Relaxed structures: Fm-3m Ag(110) on Im-3 IrAs3(110)

4 cells of Ag(110) on 1 of IrAs3(110), with [1-11] along [1-1-1]; the film is strained by +4.0% and +4.0% in the plane and −2.4% along its normal. The learned potential PET-MAD placed the film on the substrate, for up to three pairs of terminations. DFT then relaxed up to 6 Å on each side of the interface, with the rest of the substrate held and the rest of the film rigid, and the same atoms of each slab alone.

The interface (32 Ag, 48 As and 16 Ir atoms), relaxed in r2SCAN+rVV10:
96
Lattice="7.3547 0 0 -2.4516 6.9341 0 0 0 48" pbc="T T F"
Ir 3.688 0.1 6.902
As 2.456 2.018 7.414
As 4.208 3.751 7.481
As 0.09 5.174 7.734
As 6.2 2.348 8.732
As 4.979 0.222 8.798
Ir 1.21 1.759 9.544
As -1.398 6.207 9.476
As 1.498 4.181 9.619
Ir 3.728 5.164 9.569
As 3.383 1.268 10.528
As 4.817 3.272 10.579
As 0.047 5.165 11.35
As 0.03 1.555 11.7
As 3.457 6.378 11.71
Ir 3.677 0 12.589
Ir -1.226 3.467 12.589
As 1.458 0.552 13.461
As 4.869 5.375 13.461
As 4.869 1.758 13.806
As 0.035 3.666 14.677
As 1.458 5.679 14.677
As 3.445 2.765 15.549
As 6.362 0.702 15.634
Ir 1.226 1.734 15.592
Ir 3.677 5.2 15.592
As -1.458 4.722 16.506
As -0.035 6.735 16.506
As 4.938 1.709 17.378
As 0.993 2.915 17.722
As 2.486 5.026 17.722
Ir 3.677 0 18.594
Ir -1.226 3.467 18.594
As 2.417 1.908 19.466
As 3.91 4.019 19.466
As -0.035 5.225 19.811
As 4.938 0.199 20.683
As 6.362 2.212 20.683
Ir 1.226 1.734 21.597
As 1.458 4.169 21.639
Ir 3.677 5.2 21.597
As -1.458 6.232 21.554
As 3.445 1.255 22.511
As 4.869 3.268 22.511
As 0.035 5.176 23.383
As 0.035 1.559 23.727
As 3.445 6.382 23.727
Ir 3.677 0 24.599
Ir -1.226 3.467 24.599
As 1.455 0.547 25.502
As 4.856 5.381 25.451
As 4.82 1.786 25.806
As 0.107 3.634 26.642
As 1.485 5.682 26.727
As 3.345 2.831 27.519
As 6.297 0.736 27.624
Ir 3.727 5.243 27.582
Ir 1.183 1.705 27.653
As -1.358 4.736 28.315
As 0.027 6.724 28.627
As 4.739 1.777 29.289
As 0.74 2.471 30.009
As 3.663 5.191 30.145
Ir 5.928 3.551 30.344
Ag 1.043 4.972 31.045
Ag 5.813 0.773 31.444
Ag 3.213 2.792 31.398
Ag -1.477 6.266 31.365
Ag 0.771 1.933 32.701
Ag 3.239 0.261 32.796
Ag 3.224 5.349 32.891
Ag 5.652 3.638 32.985
Ag 0.731 4.571 34.087
Ag 5.648 1.074 34.207
Ag 3.158 2.794 34.219
Ag -1.699 6.309 34.187
Ag 3.174 0.221 35.622
Ag 0.702 1.995 35.57
Ag 3.165 5.429 35.627
Ag 5.625 3.714 35.676
Ag 5.614 1.11 36.976
Ag 3.162 2.843 36.976
Ag 0.711 4.577 36.976
Ag -1.741 6.31 36.976
Ag 3.165 0.242 38.346
Ag 0.714 1.975 38.346
Ag 5.617 3.709 38.346
Ag 3.165 5.442 38.346
Ag 5.617 1.106 39.841
Ag 3.165 2.839 39.841
Ag 0.714 4.573 39.841
Ag -1.738 6.306 39.841
Ag 3.162 0.238 41.071
Ag 0.711 1.972 41.071
Ag 5.614 3.705 41.071
Ag 3.162 5.439 41.071

The strained slab of Fm-3m Ag(110) alone (32 Ag atoms), relaxed in r2SCAN+rVV10:
32
Lattice="7.3547 0 0 -2.4516 6.9341 0 0 0 23.04" pbc="T T F"
Ag 5.583 1.1 6.765
Ag 3.131 2.834 6.765
Ag 0.68 4.567 6.765
Ag -1.772 6.301 6.765
Ag 3.132 0.233 7.993
Ag 0.68 1.967 7.993
Ag 5.583 3.7 7.993
Ag 3.132 5.434 7.993
Ag 5.583 1.1 9.487
Ag 3.131 2.834 9.487
Ag 0.68 4.567 9.487
Ag -1.772 6.301 9.487
Ag 3.131 0.234 10.828
Ag 0.679 1.967 10.828
Ag 5.582 3.701 10.828
Ag 3.131 5.434 10.828
Ag 5.583 1.1 12.229
Ag 3.131 2.834 12.229
Ag 0.68 4.567 12.229
Ag -1.772 6.301 12.229
Ag 3.134 0.232 13.6
Ag 0.683 1.966 13.6
Ag 5.586 3.699 13.6
Ag 3.134 5.433 13.6
Ag 5.586 1.096 15.094
Ag 3.134 2.83 15.094
Ag 0.683 4.563 15.094
Ag -1.769 6.297 15.094
Ag 3.131 0.229 16.324
Ag 0.68 1.962 16.324
Ag 5.583 3.696 16.324
Ag 3.131 5.429 16.324

The interface (32 Ag, 48 As and 16 Ir atoms), relaxed in r2SCAN+rVV10:
96
Lattice="7.3547 0 0 -2.4516 6.9341 0 0 0 48" pbc="T T F"
As 1.724 3.835 7.024
Ir 3.681 5.108 6.959
As 3.158 1.511 7.741
As 4.76 3.237 7.783
As 0.355 4.961 8.621
As 0.091 1.532 8.721
As 3.431 6.472 8.852
Ir 3.649 0.026 9.717
Ir -1.178 3.45 9.732
As 1.409 0.552 10.554
As 4.884 5.376 10.575
As 4.877 1.761 10.929
As 0.047 3.671 11.815
As 1.456 5.69 11.804
As 6.362 0.702 12.744
Ir 1.226 1.734 12.702
As 3.445 2.765 12.659
Ir 3.677 5.2 12.702
As -1.458 4.722 13.616
As -0.035 6.735 13.616
As 4.938 1.709 14.488
As 0.993 2.915 14.833
As 2.486 5.026 14.833
Ir 3.677 0 15.704
Ir -1.226 3.467 15.704
As 2.417 1.908 16.576
As 3.91 4.019 16.576
As -0.035 5.225 16.921
As 4.938 0.199 17.793
As 6.362 2.212 17.793
Ir 1.226 1.734 18.707
As 1.458 4.169 18.749
Ir 3.677 5.2 18.707
As -1.458 6.232 18.665
As 3.445 1.255 19.621
As 4.869 3.268 19.621
As 0.035 5.176 20.493
As 0.035 1.559 20.838
As 3.445 6.382 20.838
Ir 3.677 0 21.71
Ir -1.226 3.467 21.71
As 1.458 0.552 22.581
As 4.869 5.375 22.581
As 4.869 1.758 22.926
As 0.035 3.666 23.798
As 1.458 5.679 23.798
Ir 1.226 1.734 24.712
As 3.445 2.765 24.67
Ir 3.677 5.2 24.712
As 6.362 0.702 24.755
As -1.457 4.725 25.613
As -0.031 6.735 25.617
As 4.949 1.714 26.487
As 2.471 4.99 26.84
As 0.965 2.921 26.861
Ir 6.093 3.501 27.699
Ir 1.252 6.927 27.684
As 2.483 1.929 28.566
As 3.877 4.022 28.602
As 0.301 0.079 28.86
As -0.235 5.386 28.952
As 5.147 0.176 29.685
As 6.286 2.442 29.944
Ir 1.142 1.658 30.531
Ag 2.507 4.152 30.844
Ag 3.841 1.694 31.435
Ag 4.585 6.245 31.393
Ag -0.218 4.697 31.457
Ag -0.597 2.104 32.737
Ag 1.974 6.009 32.744
Ag 1.869 0.373 32.843
Ag 4.552 3.967 32.862
Ag 1.941 3.145 33.739
Ag 4.354 1.446 34.21
Ag -0.42 4.805 34.201
Ag 4.396 6.562 34.176
Ag -0.45 2.24 35.527
Ag 1.981 5.674 35.534
Ag 1.956 0.537 35.584
Ag 4.397 3.979 35.594
Ag 4.424 1.371 36.925
Ag 1.972 3.105 36.925
Ag -0.479 4.838 36.925
Ag 4.424 6.572 36.925
Ag 1.975 0.503 38.296
Ag -0.476 2.237 38.296
Ag 4.427 3.97 38.296
Ag 1.975 5.704 38.296
Ag 4.427 1.367 39.791
Ag 1.975 3.101 39.791
Ag -0.476 4.834 39.791
Ag 4.427 6.568 39.791
Ag 1.972 0.5 41.02
Ag -0.479 2.233 41.02
Ag 4.424 3.967 41.02
Ag 1.972 5.7 41.02

The slab of Im-3 IrAs3(110) alone (48 As and 16 Ir atoms), relaxed in r2SCAN+rVV10:
64
Lattice="7.3547 0 0 -2.4516 6.9341 0 0 0 36" pbc="T T F"
Ir 3.681 5.108 6.51
As 1.724 3.835 6.576
As 3.158 1.511 7.292
As 4.76 3.237 7.334
As 0.355 4.961 8.173
As 0.091 1.532 8.272
As 3.431 6.472 8.403
Ir 3.649 0.026 9.268
Ir -1.178 3.45 9.283
As 1.409 0.552 10.105
As 4.884 5.376 10.126
As 4.877 1.761 10.48
As 0.047 3.671 11.366
As 1.456 5.69 11.355
As 3.445 2.765 12.211
As 6.362 0.702 12.296
Ir 1.226 1.734 12.253
Ir 3.677 5.2 12.253
As -1.458 4.722 13.167
As -0.035 6.735 13.167
As 4.938 1.709 14.039
As 0.993 2.915 14.384
As 2.486 5.026 14.384
Ir 3.677 0 15.256
Ir -1.226 3.467 15.256
As 2.417 1.908 16.127
As 3.91 4.019 16.127
As -0.035 5.225 16.472
As 4.938 0.199 17.344
As 6.362 2.212 17.344
As -1.458 6.232 18.216
Ir 1.226 1.734 18.258
As 1.458 4.169 18.3
Ir 3.677 5.2 18.258
As 3.445 1.255 19.172
As 4.869 3.268 19.172
As 0.035 5.176 20.044
As 0.035 1.559 20.389
As 3.445 6.382 20.389
Ir 3.677 0 21.261
Ir -1.226 3.467 21.261
As 1.458 0.552 22.133
As 4.869 5.375 22.133
As 4.869 1.758 22.477
As 0.035 3.666 23.349
As 1.458 5.679 23.349
As 3.445 2.765 24.221
As 6.362 0.702 24.306
Ir 1.226 1.734 24.263
Ir 3.677 5.2 24.263
As -1.462 4.742 25.184
As -0.007 6.742 25.187
As 4.955 1.768 26.045
As 0.921 2.878 26.423
As 2.43 4.86 26.358
Ir 1.313 6.915 27.249
Ir 6.096 3.549 27.302
As 2.325 1.764 28.12
As 3.93 6.541 28.089
As 3.862 4.03 28.194
As -0.395 5.612 28.506
Ir 0.754 0.556 29.366
As 6.436 2.299 29.439
As 4.784 0.459 29.668
